Relaxed point defects in InZnAsTe (Pca21)

Each is one defect in a periodic cell, named by the atoms that it adds and removes. Nearby atoms may have rearranged, and its site needn't be the most stable one. Unless it was free, the lattice is the bulk crystal's, which may come from another functional.

One interstitial As atom (As13In12Te12Zn12, charge -3), relaxed in r2SCAN:
49
Lattice="-7.4659 0 7.093 0 -8.625 7.093 7.4659 8.625 7.093" pbc="T T T"
As 0.68 1.132 2.667
In -0.591 -0.967 3.655
Te -0.649 -5.358 6.109
As 3.085 1.156 6.095
Te -0.602 3.32 6.125
Te 3.023 5.51 6.244
As -0.523 -1.189 6.263
As -4.299 1.092 6.254
Zn 4.253 3.147 6.863
Zn 0.633 -3.166 7.016
In 0.663 0.966 7.294
In -2.955 -0.951 7.419
As -2.088 1.161 8.821
Te 4.465 3.373 9.572
Te -3.013 -5.562 9.71
Te -6.789 -3.352 9.677
Te 0.529 -3.171 9.691
Te 0.647 5.288 9.674
As 4.335 -0.934 9.754
As 4.378 7.448 9.866
As -3.41 -1.653 9.979
As 0.799 1.17 9.951
Te -3.316 3.849 10.055
Zn -0.777 3.025 10.419
In -4.215 0.882 10.484
Zn -0.436 -5.501 10.587
In -0.948 -0.839 10.57
Zn 3.18 5.451 10.551
Zn 2.95 -2.661 10.705
In -4.478 -7.773 10.76
Zn -4.355 -3.616 10.815
In 3.226 1.155 10.79
As -0.61 -1.074 13.24
Te -0.651 3.256 13.171
Te 3.109 5.338 13.209
As -0.563 7.438 13.335
Te -4.301 -3.43 13.431
As 3.241 1.168 13.417
Zn 0.486 -3.052 14.124
Zn 0.598 5.427 14.095
In -6.74 -7.69 14.223
In -3.064 -0.878 14.191
In 0.721 0.965 14.208
Zn 4.311 3.19 14.159
In 4.491 -0.927 14.363
Zn -3.07 -5.643 14.521
As 0.567 1.084 16.847
Zn -0.548 3.1 17.617
In -0.7 -1.035 17.787

One interstitial As atom (As13In12Te12Zn12, charge +2, atomic moments summing to 0.6 μB), loosely relaxed in r2SCAN:
49
Lattice="-7.4659 0 7.093 0 -8.625 7.093 7.4659 8.625 7.093" pbc="T T T"
As 0.581 1.191 2.731
In -0.881 -0.917 3.715
Te -0.711 -5.269 6.149
Te 3.069 5.405 6.131
Te -0.657 3.318 6.168
As -0.533 -1.09 6.287
As -4.314 1.218 6.262
As 3.179 1.224 6.366
Zn 0.575 -3.116 7.002
In -3.007 -0.895 7.124
Zn 4.294 3.263 7.068
In 0.705 1.03 7.197
As -5.652 -0.951 9.114
Te -3.133 -5.376 9.666
Te -6.924 -3.348 9.739
Te 0.603 -3.275 9.662
Te 4.294 3.329 9.716
Te -3.079 3.37 9.662
Te 0.622 5.388 9.693
As -3.178 -1.08 9.806
As 4.242 -1.104 9.809
As 0.524 1.223 9.808
As 4.208 7.524 9.777
Zn -4.274 -3.202 10.617
Zn 3.13 -3.114 10.581
Zn -0.583 3.222 10.613
Zn 3.107 5.523 10.609
In -4.515 -7.647 10.75
Zn -0.691 -5.333 10.654
In 2.982 0.993 10.736
Zn 6.708 2.97 10.651
In -0.575 -0.923 10.791
In -4.337 1.166 10.873
Te -4.382 -3.212 13.236
As 3.125 1.199 13.349
Te -0.681 3.314 13.253
Te 3.057 5.416 13.264
As -0.575 -1.119 13.385
As -0.604 7.528 13.358
Zn -3.178 -5.414 14.104
Zn 0.583 -3.112 14.133
Zn 4.24 3.201 14.109
Zn 0.523 5.512 14.112
In -6.807 -7.565 14.172
In 4.404 -0.898 14.247
In -3.025 -0.918 14.296
In 0.681 1.018 14.27
As 0.515 1.141 16.895
In -0.767 -0.968 17.818

One interstitial Zn atom (As12In12Te12Zn13, charge +2), relaxed in r2SCAN:
49
Lattice="-7.4659 0 7.093 0 -8.625 7.093 7.4659 8.625 7.093" pbc="T T T"
As 0.457 1.104 2.644
In -0.765 -1.011 3.608
Te -0.656 -5.353 6.114
As -0.564 -1.149 6.228
As -4.305 1.168 6.232
Te -0.648 3.26 6.155
Te 3.093 5.374 6.174
As 3.17 1.169 6.269
Zn 0.547 -3.158 6.954
Zn 4.303 3.176 7.022
In -3.037 -0.96 7.081
In 0.714 0.942 7.141
Te 0.696 -3.399 9.629
Te -3.078 -5.315 9.68
Te -6.808 -3.261 9.668
Zn -1.86 1.046 9.66
Te -3.15 3.299 9.668
Te 4.367 3.311 9.672
Te 0.636 5.339 9.695
As -3.108 -1.067 9.78
As 4.307 -1.115 9.768
As 0.604 1.062 9.81
As 4.253 7.497 9.792
Zn -0.596 -5.536 10.606
Zn -4.335 -3.203 10.607
Zn 6.898 3.155 10.556
Zn 3.146 5.488 10.572
In -4.462 -7.641 10.704
Zn 3.098 -2.985 10.678
Zn -0.437 3.178 10.664
In -0.541 -1.21 10.837
In -4.662 0.929 10.787
In 3.174 0.997 10.796
Te -4.377 -3.233 13.233
Te 3.083 5.36 13.223
Te -0.648 3.264 13.264
As -0.564 7.472 13.332
As -0.531 -1.17 13.426
As 3.18 1.181 13.39
Zn -3.181 -5.452 14.063
Zn 0.58 -3.197 14.149
Zn 4.318 3.197 14.121
Zn 0.578 5.489 14.106
In -6.761 -7.661 14.207
In -3.018 -0.938 14.238
In 4.468 -0.931 14.279
In 0.729 0.973 14.287
As 0.546 1.148 16.895
In -0.705 -0.968 17.818

One interstitial In atom (As12In13Te12Zn12, charge +3), relaxed in r2SCAN:
49
Lattice="-7.4659 0 7.093 0 -8.625 7.093 7.4659 8.625 7.093" pbc="T T T"
As 0.617 1.184 2.721
In -0.692 -0.982 3.64
In 1.839 3.194 4.601
Te -0.657 -5.342 6.118
Te -0.67 3.296 6.136
As -0.544 -1.159 6.244
As -4.263 1.143 6.215
As 3.134 1.214 6.168
Te 3.105 5.411 6.16
Zn 0.565 -3.182 6.955
Zn 4.377 3.178 7.049
In -3.021 -0.991 7.08
In 0.687 0.911 7.212
Te -3.21 -5.424 9.592
Te -6.831 -3.252 9.656
Te 0.618 -3.305 9.651
As -3.063 -1.37 9.684
Te -3.057 3.215 9.672
Te 4.389 3.243 9.674
Te 0.651 5.38 9.691
As 4.296 -1.106 9.763
As 0.556 1.173 9.797
As 4.325 7.472 9.782
Zn -0.803 -5.499 10.457
Zn -4.348 -3.247 10.535
Zn 3.23 -3.113 10.517
Zn 3.196 5.435 10.513
In -4.289 0.678 10.59
Zn -0.514 3.186 10.598
Zn 6.902 3.162 10.559
In -4.505 -7.733 10.687
In -0.677 -0.945 10.707
In 3.002 0.97 10.707
Te -4.388 -3.223 13.188
Te -0.625 3.305 13.223
Te 3.077 5.367 13.16
As -0.552 -1.082 13.309
As 3.15 1.178 13.309
As -0.504 7.523 13.341
Zn 4.278 3.191 14.021
Zn -3.359 -5.423 14.123
Zn 0.584 5.5 14.099
In -6.711 -7.589 14.232
Zn 0.532 -3.064 14.173
In -2.981 -0.982 14.25
In 4.559 -0.766 14.3
In 0.721 1.009 14.272
As 0.525 1.162 16.873
In -0.702 -0.943 17.811

One interstitial In atom (As12In13Te12Zn12, charge +2, atomic moments summing to 0.6 μB), relaxed in r2SCAN:
49
Lattice="-7.4659 0 7.093 0 -8.625 7.093 7.4659 8.625 7.093" pbc="T T T"
As 0.589 1.148 2.691
In -0.709 -0.981 3.619
In 1.851 3.206 4.631
Te -0.658 -5.342 6.109
As -0.547 -1.145 6.229
As -4.289 1.144 6.231
As 3.161 1.161 6.179
Te -0.715 3.288 6.163
Te 3.128 5.449 6.177
Zn 0.562 -3.166 6.95
Zn 4.355 3.167 7.022
In -3.017 -0.978 7.085
In 0.7 0.923 7.203
Te -3.189 -5.412 9.605
Te 0.638 -3.285 9.636
Te -6.825 -3.259 9.656
As -3.074 -1.344 9.692
Te -3.063 3.24 9.683
Te 4.381 3.261 9.659
Te 0.641 5.375 9.68
As 4.312 -1.096 9.754
As 0.562 1.169 9.797
As 4.303 7.477 9.796
Zn -0.766 -5.508 10.478
Zn -4.338 -3.234 10.548
Zn 3.229 -3.08 10.535
Zn 6.898 3.16 10.55
Zn 3.172 5.445 10.519
In -4.329 0.695 10.588
Zn -0.522 3.179 10.593
In -4.493 -7.715 10.708
In -0.675 -0.955 10.702
In 3.016 0.974 10.7
Te -4.382 -3.237 13.199
Te -0.626 3.299 13.225
Te 3.082 5.369 13.168
As -0.539 -1.097 13.307
As 3.162 1.178 13.307
As -0.523 7.506 13.327
Zn 4.284 3.189 14.033
Zn -3.316 -5.442 14.135
Zn 0.538 -3.091 14.147
Zn 0.585 5.496 14.097
In -6.742 -7.619 14.219
In -2.977 -0.978 14.243
In 4.541 -0.796 14.305
In 0.73 0.998 14.262
As 0.544 1.163 16.871
In -0.703 -0.937 17.802

Te in place of one Zn atom (As12In12Te13Zn11, charge +1, atomic moments summing to 0.6 μB), relaxed in r2SCAN:
48
Lattice="-7.4659 0 7.093 0 -8.625 7.093 7.4659 8.625 7.093" pbc="T T T"
As 0.581 1.167 2.689
In -0.741 -0.937 3.484
Te -0.898 -5.647 6.067
As -0.643 -0.861 6.144
Te 3.087 5.369 6.144
As -4.318 1.187 6.23
Te -0.65 3.261 6.169
As 3.215 1.183 6.254
Te 0.62 -3.137 6.513
Zn 4.313 3.205 7.023
In -3.103 -0.928 7.194
In 0.815 1.069 7.258
Te -3.091 -5.38 9.7
Te -3.09 3.259 9.735
Te 4.336 3.276 9.67
Te 0.628 5.334 9.694
Te -6.81 -3.301 9.751
Te 0.641 -3.284 9.812
As -3.156 -1.127 9.788
As 4.248 7.468 9.788
As 4.294 -1.14 9.853
As 0.561 1.139 9.851
Zn -4.243 -3.158 10.507
Zn 6.838 3.086 10.515
Zn -0.575 -5.501 10.601
Zn 3.169 -3.168 10.585
Zn -0.563 3.143 10.61
Zn 3.139 5.453 10.575
In -4.477 -7.677 10.703
In -4.449 0.941 10.735
In 3.02 0.961 10.748
In -0.714 -0.973 10.75
Te -3.883 -3.199 13.149
Te 3.081 5.373 13.243
Te -0.636 3.26 13.264
As -0.528 -1.136 13.363
As 3.154 1.13 13.359
As -0.565 7.423 13.376
Zn 0.577 -3.15 14.131
Zn -3.139 -5.53 14.214
Zn 4.138 3.148 14.186
Zn 0.564 5.437 14.168
In -6.735 -7.737 14.276
In 4.44 -0.958 14.267
In 0.729 0.947 14.27
In -2.915 -0.809 14.372
As 0.542 1.112 16.886
In -0.707 -0.993 17.846

Te in place of one In atom (As12In11Te13Zn12, charge +1), relaxed in r2SCAN:
48
Lattice="-7.4659 0 7.093 0 -8.625 7.093 7.4659 8.625 7.093" pbc="T T T"
As 0.596 1.072 2.786
In -0.751 -1.059 3.646
Te -0.805 -4.993 5.998
Te -0.655 3.282 6.088
Te 3.091 5.358 6.13
As -0.566 -1.069 6.266
As -4.192 1.071 6.273
As 3.173 1.146 6.272
Zn 0.609 -3.042 7.023
Zn 4.292 3.165 7.014
In -2.996 -1.074 7.231
In 0.716 1.018 7.184
Te -3.096 -5.386 9.68
Te -6.788 -3.279 9.679
Te 0.665 -3.277 9.669
Te -3.09 3.254 9.694
Te 4.344 3.25 9.656
Te 0.634 5.343 9.682
As -3.149 -1.199 9.834
As 4.294 -1.15 9.816
As 0.555 1.149 9.804
As 4.275 7.463 9.794
Zn -0.57 -5.479 10.505
Zn 6.849 3.183 10.523
Zn 3.155 5.433 10.531
Zn -4.286 -3.2 10.6
Zn 3.175 -3.173 10.571
Zn -0.569 3.14 10.583
In -4.468 -7.688 10.708
In -0.686 -0.975 10.73
In 3.006 0.948 10.722
In -4.361 0.924 10.751
Te -0.657 3.249 13.239
Te 3.057 5.351 13.19
Te -4.357 -3.27 13.252
As 3.176 1.164 13.344
As -0.548 -1.134 13.352
As -0.56 7.363 13.357
Zn -3.161 -5.462 14.143
Zn 0.567 -3.143 14.107
Zn 4.27 3.181 14.116
Zn 0.621 5.384 14.141
Te -6.802 -7.616 14.245
In -2.994 -0.949 14.286
In 4.41 -0.947 14.271
In 0.725 0.96 14.285
As 0.542 1.173 16.917
In -0.706 -0.964 17.787

Te in place of one In atom (As12In11Te13Zn12, charge +2, atomic moments summing to 0.6 μB), relaxed in r2SCAN:
48
Lattice="-7.4659 0 7.093 0 -8.625 7.093 7.4659 8.625 7.093" pbc="T T T"
As 0.604 1.088 2.76
In -0.752 -1.064 3.61
Te -0.787 -5.064 6.047
Te -0.677 3.254 6.089
Te 3.096 5.358 6.131
As -0.559 -1.079 6.232
As -4.23 1.08 6.275
As 3.171 1.15 6.257
Zn 0.628 -3.041 7.041
Zn 4.297 3.165 7.009
In -2.987 -1.076 7.229
In 0.724 1.008 7.192
Te -3.101 -5.386 9.704
Te -6.786 -3.287 9.693
Te 0.664 -3.274 9.678
Te -3.083 3.264 9.7
Te 4.347 3.251 9.656
Te 0.628 5.346 9.675
As -3.138 -1.206 9.825
As 4.29 -1.151 9.818
As 0.556 1.149 9.803
As 4.265 7.455 9.806
Zn -0.579 -5.463 10.507
Zn 6.841 3.176 10.523
Zn 3.14 5.421 10.524
Zn -4.284 -3.193 10.604
Zn 3.175 -3.172 10.575
Zn -0.561 3.145 10.579
In -4.485 -7.69 10.687
In -0.682 -0.968 10.736
In -4.325 0.925 10.734
In 3.008 0.948 10.712
Te -4.357 -3.26 13.248
Te -0.649 3.288 13.232
Te 3.092 5.338 13.191
As 3.168 1.158 13.335
As -0.55 -1.13 13.354
As -0.547 7.4 13.359
Zn 0.561 -3.15 14.099
Zn -3.187 -5.443 14.163
Zn 4.241 3.148 14.16
Zn 0.642 5.401 14.157
Te -6.782 -7.641 14.263
In -2.995 -0.941 14.288
In 4.385 -0.942 14.288
In 0.715 0.976 14.266
As 0.537 1.181 16.903
In -0.705 -0.954 17.756

Zn in place of one Te atom (As12In12Te11Zn13, charge +2), loosely relaxed in r2SCAN:
48
Lattice="-7.4659 0 7.093 0 -8.625 7.093 7.4659 8.625 7.093" pbc="T T T"
As 0.632 1.144 2.656
In -0.729 -0.946 3.572
Te -0.673 -5.375 6.154
As -0.591 -1.081 6.222
As -4.287 1.146 6.221
Te -0.641 3.286 6.163
Te 3.098 5.352 6.158
As 3.181 1.152 6.263
Zn 0.558 -3.13 6.551
Zn 4.322 3.148 7.041
In -3.054 -0.972 7.137
In 0.737 0.965 7.175
Te -3.081 -5.332 9.693
Te -6.83 -3.262 9.682
Te -3.122 3.241 9.677
Te 4.365 3.267 9.687
Te 0.643 5.342 9.684
As -3.165 -1.191 9.766
As 4.263 -1.094 9.78
As 0.553 1.138 9.796
As 4.282 7.483 9.781
Zn 0.817 -3.377 9.867
Zn -4.331 -3.161 10.579
Zn -0.585 3.156 10.594
Zn 6.876 3.157 10.575
Zn 3.172 5.462 10.563
In -4.465 -7.683 10.697
Zn -0.694 -5.72 10.675
Zn 3.479 -3.153 10.691
In -0.813 -0.824 10.792
In -4.426 0.912 10.756
In 3.005 0.994 10.762
Te -0.649 3.286 13.237
Te 3.08 5.353 13.216
Te -4.348 -3.283 13.255
As -0.564 7.477 13.329
As -0.551 -1.139 13.359
As 3.171 1.168 13.368
Zn -3.173 -5.497 14.121
Zn 0.578 -3.143 14.128
Zn 4.274 3.182 14.127
Zn 0.572 5.485 14.112
In -6.733 -7.676 14.209
In -3.021 -0.948 14.259
In 4.459 -0.928 14.263
In 0.72 0.992 14.267
As 0.545 1.168 16.885
In -0.71 -0.964 17.805

Zn in place of one Te atom (As12In12Te11Zn13, charge -2), loosely relaxed in r2SCAN:
48
Lattice="-7.4659 0 7.093 0 -8.625 7.093 7.4659 8.625 7.093" pbc="T T T"
As 0.683 1.033 2.671
In -0.71 -0.975 3.575
Te -0.706 -5.365 6.053
Te -0.652 3.32 6.131
As -0.565 -1.096 6.168
As 3.151 1.105 6.221
As -4.286 1.166 6.246
Te 3.053 5.351 6.294
Zn 4.273 3.097 7.032
Zn 0.394 -3.123 7.092
In -2.976 -0.925 7.199
In 0.69 1.015 7.16
Zn 0.573 -3.328 9.408
Te -2.846 -5.373 9.712
Te -6.736 -3.291 9.682
Te -3.209 3.325 9.712
Te 4.381 3.276 9.688
Te 0.59 5.405 9.75
As -2.88 -1.196 9.811
As 0.545 1.288 9.776
As 4.279 7.485 9.791
As 4.09 -1.293 9.857
Zn -4.138 -3.161 10.519
Zn 0.158 -5.384 10.612
In -0.201 -1.143 10.589
Zn -0.681 3.208 10.562
Zn 3.139 5.471 10.584
In -4.394 -7.606 10.705
In -4.304 0.822 10.662
In 2.984 0.961 10.687
Zn 2.595 -3.298 10.805
Te -4.459 -3.262 13.189
Te -0.672 3.285 13.245
Te 3.088 5.376 13.249
As -0.631 -1.123 13.3
As 3.118 1.169 13.335
As -0.58 7.515 13.349
Zn -3.207 -5.414 14.126
Zn 0.547 5.497 14.127
In -6.75 -7.602 14.233
Zn 0.483 -3.085 14.183
Zn 4.28 3.145 14.173
In -3.07 -1.001 14.313
In 4.425 -0.912 14.268
In 0.662 0.913 14.273
As 0.559 1.118 16.894
Zn -0.552 3.131 17.618
In -0.86 -0.948 17.814

Zn in place of one Te atom (As12In12Te11Zn13, charge -4), loosely relaxed in r2SCAN:
48
Lattice="-7.4659 0 7.093 0 -8.625 7.093 7.4659 8.625 7.093" pbc="T T T"
As 0.489 1.492 2.769
In -0.619 -0.834 3.593
Te -0.682 -5.274 6.083
As -0.568 -1.136 6.23
As 3.145 1.154 6.231
Te 3.088 5.421 6.18
As -4.32 1.228 6.297
Te -0.665 3.291 6.28
Zn 4.263 3.173 6.984
In -2.989 -0.867 7.265
In 0.716 0.937 7.282
Zn 0.473 -3.01 7.421
Zn 1.2 -4.38 9.269
Te -3.206 -5.322 9.669
Te -6.847 -3.31 9.673
Te 4.343 3.315 9.665
As 4.313 -1.125 9.756
Te -3.06 3.413 9.774
Te 0.606 5.299 9.77
As 4.291 7.547 9.835
As -2.967 -1.077 9.871
As 0.494 0.814 9.897
In -0.072 -2.193 10.198
Zn -4.303 -2.992 10.509
Zn 2.746 -2.908 10.542
Zn -0.538 2.916 10.531
In -4.446 0.991 10.644
Zn 6.855 3.098 10.552
Zn 3.144 5.528 10.551
Zn -0.704 -4.96 10.7
In 2.974 0.951 10.664
In -4.486 -7.624 10.759
As -0.522 -1.16 13.069
Te -4.415 -3.165 13.189
Te -0.642 3.259 13.249
Te 3.088 5.431 13.228
As 3.167 1.18 13.322
As -0.55 7.553 13.41
Zn 4.29 3.185 14.103
Zn 0.554 5.492 14.128
Zn -3.219 -5.338 14.197
Zn 0.506 -3.033 14.198
In -2.898 -0.93 14.188
In 0.696 0.845 14.234
In -6.786 -7.512 14.338
In 4.425 -0.913 14.308
As 0.534 1.103 16.884
In -0.749 -0.98 17.859

Zn in place of one Te atom (As12In12Te11Zn13, charge +1, atomic moments summing to 0.5 μB), loosely relaxed in r2SCAN:
48
Lattice="-7.4659 0 7.093 0 -8.625 7.093 7.4659 8.625 7.093" pbc="T T T"
As 0.623 1.079 2.662
In -0.732 -0.972 3.586
Te -0.683 -5.37 6.134
As -0.587 -1.054 6.233
As -4.294 1.125 6.219
As 3.174 1.163 6.24
Te -0.657 3.289 6.16
Te 3.063 5.364 6.15
Zn 0.559 -3.113 6.457
Zn 4.301 3.163 7.026
In -3.048 -0.976 7.18
In 0.748 1.01 7.199
Te -2.995 -5.346 9.708
Te -6.804 -3.292 9.689
Te -3.135 3.24 9.658
Te 4.359 3.269 9.679
Te 0.63 5.367 9.696
As -3.09 -1.174 9.796
As 4.223 -1.116 9.784
As 0.532 1.192 9.808
As 4.281 7.472 9.78
Zn 0.683 -3.375 10.284
Zn -4.27 -3.157 10.537
Zn 6.874 3.13 10.547
Zn -0.487 -5.612 10.613
Zn 3.371 -3.188 10.649
Zn -0.61 3.184 10.586
Zn 3.161 5.461 10.57
In -4.442 -7.671 10.691
In -0.591 -1.023 10.658
In -4.412 0.889 10.725
In 2.974 0.994 10.747
Te -4.342 -3.272 13.227
Te -0.661 3.298 13.235
Te 3.083 5.357 13.225
As -0.582 -1.109 13.322
As -0.572 7.482 13.331
As 3.155 1.171 13.364
Zn -3.192 -5.504 14.095
Zn 0.516 -3.098 14.143
Zn 0.566 5.487 14.114
In -6.737 -7.669 14.223
Zn 4.263 3.177 14.156
In -3.021 -0.927 14.257
In 4.444 -0.928 14.257
In 0.694 0.975 14.26
As 0.554 1.146 16.881
In -0.744 -0.963 17.806

Zn in place of one Te atom (As12In12Te11Zn13, charge -1, atomic moments summing to 0.5 μB), relaxed in r2SCAN:
48
Lattice="-7.4659 0 7.093 0 -8.625 7.093 7.4659 8.625 7.093" pbc="T T T"
As 0.58 1.276 2.702
In -0.749 -0.829 3.619
Te -0.69 -5.289 6.135
Te -0.567 3.343 6.102
As -0.559 -1.059 6.216
As -4.299 1.15 6.195
As 3.167 1.102 6.229
Te 3.105 5.346 6.224
Zn 0.556 -3.071 6.989
Zn 4.274 3.105 7.049
In -3.021 -0.943 7.153
In 0.719 1.032 7.208
Zn 0.736 -3.018 9.419
Te -3.018 3.145 9.617
Te -3.007 -5.411 9.702
Te -6.885 -3.219 9.691
Te 4.311 3.198 9.712
Te 0.62 5.4 9.736
As 4.059 -1.399 9.832
As -3.158 -1.237 9.761
As 0.531 1.154 9.833
As 4.262 7.482 9.814
Zn -4.314 -3.271 10.456
In -0.657 -1.112 10.614
Zn -0.538 3.166 10.603
Zn 6.845 3.162 10.573
Zn 3.159 5.445 10.589
In -4.514 -7.637 10.656
Zn 2.877 -3.595 10.67
In -4.427 0.838 10.669
In 2.963 0.835 10.735
Zn 0.779 -5.123 10.839
Te -4.388 -3.293 13.154
Te 3.068 5.354 13.244
As -0.613 -1.133 13.311
Te -0.67 3.306 13.255
As 3.134 1.135 13.356
As -0.568 7.558 13.353
Zn -3.156 -5.469 14.029
Zn 0.532 5.529 14.121
Zn 0.551 -3.085 14.174
Zn 4.247 3.141 14.186
In -6.736 -7.557 14.258
In -3.062 -1.017 14.303
In 4.448 -0.937 14.298
In 0.66 0.95 14.259
As 0.447 1.125 16.887
In -0.89 -0.999 17.818

Zn in place of one As atom (As11In12Te12Zn13, charge +1), loosely relaxed in r2SCAN:
48
Lattice="-7.4659 0 7.093 0 -8.625 7.093 7.4659 8.625 7.093" pbc="T T T"
Zn 0.538 1.213 2.521
In -0.581 -0.993 3.821
Te -0.692 -5.231 5.97
Te 3.104 5.366 6.142
As -4.351 1.154 6.199
Te -0.646 3.249 6.224
As -0.579 -1.136 6.413
As 3.209 1.133 6.376
Zn 0.581 -3.177 7.026
Zn 4.312 3.197 7.039
In -3.107 -0.923 7.167
In 0.758 0.942 7.278
Te -3.053 -5.414 9.621
Te -6.759 -3.224 9.637
Te 0.666 -3.309 9.699
Te -3.19 3.147 9.718
Te 4.366 3.256 9.68
Te 0.683 5.341 9.681
As -3.224 -1.167 9.789
As 4.284 -1.193 9.795
As 4.452 7.502 9.79
As 0.563 1.15 9.872
Zn -4.265 -3.206 10.562
Zn 3.213 -3.225 10.587
Zn -0.611 3.14 10.611
Zn 3.24 5.483 10.562
In -4.44 -7.724 10.687
Zn -0.732 -5.224 10.738
In -0.762 -0.952 10.724
In 3.039 0.919 10.739
In -4.576 0.799 10.924
Te -4.374 -3.302 13.223
Te 3.09 5.367 13.205
As -0.558 -1.149 13.331
Te -0.644 3.316 13.251
As -0.525 7.554 13.274
As 3.185 1.136 13.35
Zn 4.319 3.167 14.026
Zn -3.209 -5.522 14.135
Zn 0.594 -3.132 14.12
Zn 0.574 5.56 14.061
In -6.862 -7.476 14.176
In 4.516 -0.948 14.239
In 0.718 0.974 14.228
In -2.998 -1.021 14.286
As 0.577 1.143 16.844
Zn -0.561 3.169 17.536
In -0.717 -0.973 17.761

Zn in place of one As atom (As11In12Te12Zn13, charge -1), relaxed in r2SCAN:
48
Lattice="-7.4659 0 7.093 0 -8.625 7.093 7.4659 8.625 7.093" pbc="T T T"
Zn 0.712 1.217 2.593
In -0.9 -0.475 3.797
Te -0.682 -5.266 5.997
Te 3.151 5.342 6.128
As -4.293 1.143 6.161
Te -0.595 3.237 6.196
As -0.556 -1.133 6.346
As 3.267 1.127 6.306
Zn 0.569 -3.185 7.05
Zn 4.349 3.148 7.048
In -3.022 -0.899 7.233
In 0.811 0.923 7.231
Te -3.26 -5.347 9.633
Te 0.627 -3.621 9.72
Te -6.876 -2.96 9.714
Te -2.988 3.207 9.678
Te 4.348 3.286 9.69
Te 0.653 5.335 9.696
As -3.104 -1.154 9.849
As 4.249 -1.228 9.777
As 4.246 7.474 9.773
As 0.604 1.055 9.854
Zn 3.181 -3.294 10.548
Zn 6.907 3.327 10.451
Zn -4.366 -3.09 10.57
Zn -0.52 3.088 10.594
Zn 3.146 5.472 10.594
Zn -0.906 -5.761 10.698
In -0.642 -1.138 10.696
In 3.067 0.912 10.721
In -4.491 0.927 10.769
Te -4.36 -3.297 13.243
Te 3.093 5.403 13.246
As -0.506 -1.177 13.335
As 3.197 1.139 13.339
Te -0.595 3.324 13.256
As -0.514 7.576 13.281
Zn 4.309 3.181 14.05
Zn -3.143 -5.528 14.112
Zn 0.643 -3.156 14.126
Zn 0.572 5.588 14.139
In 0.732 0.969 14.243
In -6.764 -7.499 14.263
In -2.97 -0.997 14.263
In 4.52 -0.946 14.252
As 0.457 1.198 16.85
In 2.906 0.91 17.747
In -0.769 -0.978 17.779

Zn in place of one As atom (As11In12Te12Zn13, charge -3), relaxed in r2SCAN:
48
Lattice="-7.4659 0 7.093 0 -8.625 7.093 7.4659 8.625 7.093" pbc="T T T"
Zn 0.47 1.312 2.713
In -0.63 -0.772 3.559
Te -0.637 -5.345 6.107
Te 3.116 5.339 6.142
As -0.574 -1.159 6.245
As -4.262 1.15 6.185
Te -0.655 3.326 6.201
As 3.206 1.13 6.261
Zn 0.534 -3.135 7.05
In 0.727 0.945 7.139
Zn 4.301 3.117 7.07
In -2.983 -0.91 7.219
Te -3.167 -5.297 9.659
Te -6.895 -3.307 9.666
Te 0.682 -3.241 9.717
Te -3.051 3.235 9.701
Te 4.376 3.258 9.72
Te 0.65 5.334 9.685
As 4.295 -1.165 9.799
As -3.148 -1.136 9.836
As 0.567 1.155 9.789
As 4.291 7.427 9.78
Zn -4.381 -3.127 10.509
Zn -0.619 -5.472 10.596
Zn 3.21 -3.215 10.557
Zn -0.57 3.139 10.563
Zn 3.145 5.473 10.581
In -4.384 -7.696 10.676
In -0.688 -0.98 10.692
In -4.691 0.89 10.682
In 3.01 0.936 10.716
Te -4.387 -3.265 13.213
Te -0.64 3.263 13.238
Te 3.08 5.388 13.236
As -0.543 -1.133 13.341
As 3.191 1.142 13.345
As -0.529 7.511 13.304
Zn -3.165 -5.477 14.138
Zn 0.581 -3.138 14.123
Zn 4.329 3.183 14.094
Zn 0.539 5.5 14.121
In -3.018 -0.96 14.269
In 4.501 -0.967 14.273
In 0.735 0.96 14.286
In -6.667 -7.674 14.451
As 0.577 1.099 16.903
Zn -0.538 3.116 17.67
In -0.72 -1.007 17.815

Zn in place of one As atom (As11In12Te12Zn13, charge -2, atomic moments summing to 0.5 μB), relaxed in r2SCAN:
48
Lattice="-7.4659 0 7.093 0 -8.625 7.093 7.4659 8.625 7.093" pbc="T T T"
Zn 0.532 1.229 2.678
In -0.773 -0.704 3.659
Te -0.649 -5.313 6.048
Te 3.123 5.335 6.133
As -4.284 1.135 6.178
Te -0.623 3.267 6.191
As -0.574 -1.169 6.295
As 3.23 1.122 6.291
Zn 0.558 -3.166 7.043
Zn 4.307 3.126 7.07
In -3.006 -0.914 7.231
In 0.762 0.912 7.181
Te -3.163 -5.329 9.656
Te 0.662 -3.356 9.713
Te -6.857 -3.179 9.68
Te -3.02 3.243 9.671
Te 4.366 3.27 9.712
Te 0.644 5.332 9.68
As 4.287 -1.18 9.794
As 0.579 1.125 9.816
As 4.248 7.423 9.772
As -3.167 -1.1 9.85
Zn -4.343 -3.106 10.54
Zn -0.692 -5.514 10.642
Zn 3.207 -3.231 10.553
Zn -0.556 3.129 10.577
Zn 3.129 5.457 10.593
In -4.45 -7.711 10.67
In -0.698 -1.016 10.689
In 3.033 0.928 10.722
In -4.618 0.99 10.733
Te -4.366 -3.284 13.226
Te -0.633 3.277 13.248
Te 3.088 5.381 13.245
As -0.531 -1.152 13.331
As 3.199 1.14 13.347
As -0.516 7.535 13.303
Zn -3.157 -5.511 14.108
Zn 0.597 -3.153 14.11
Zn 4.334 3.178 14.08
Zn 0.552 5.521 14.12
In -2.992 -0.98 14.27
In 4.509 -0.967 14.262
In 0.736 0.958 14.265
In -6.721 -7.579 14.371
As 0.537 1.142 16.878
Zn -0.537 3.207 17.6
In -0.728 -0.99 17.807
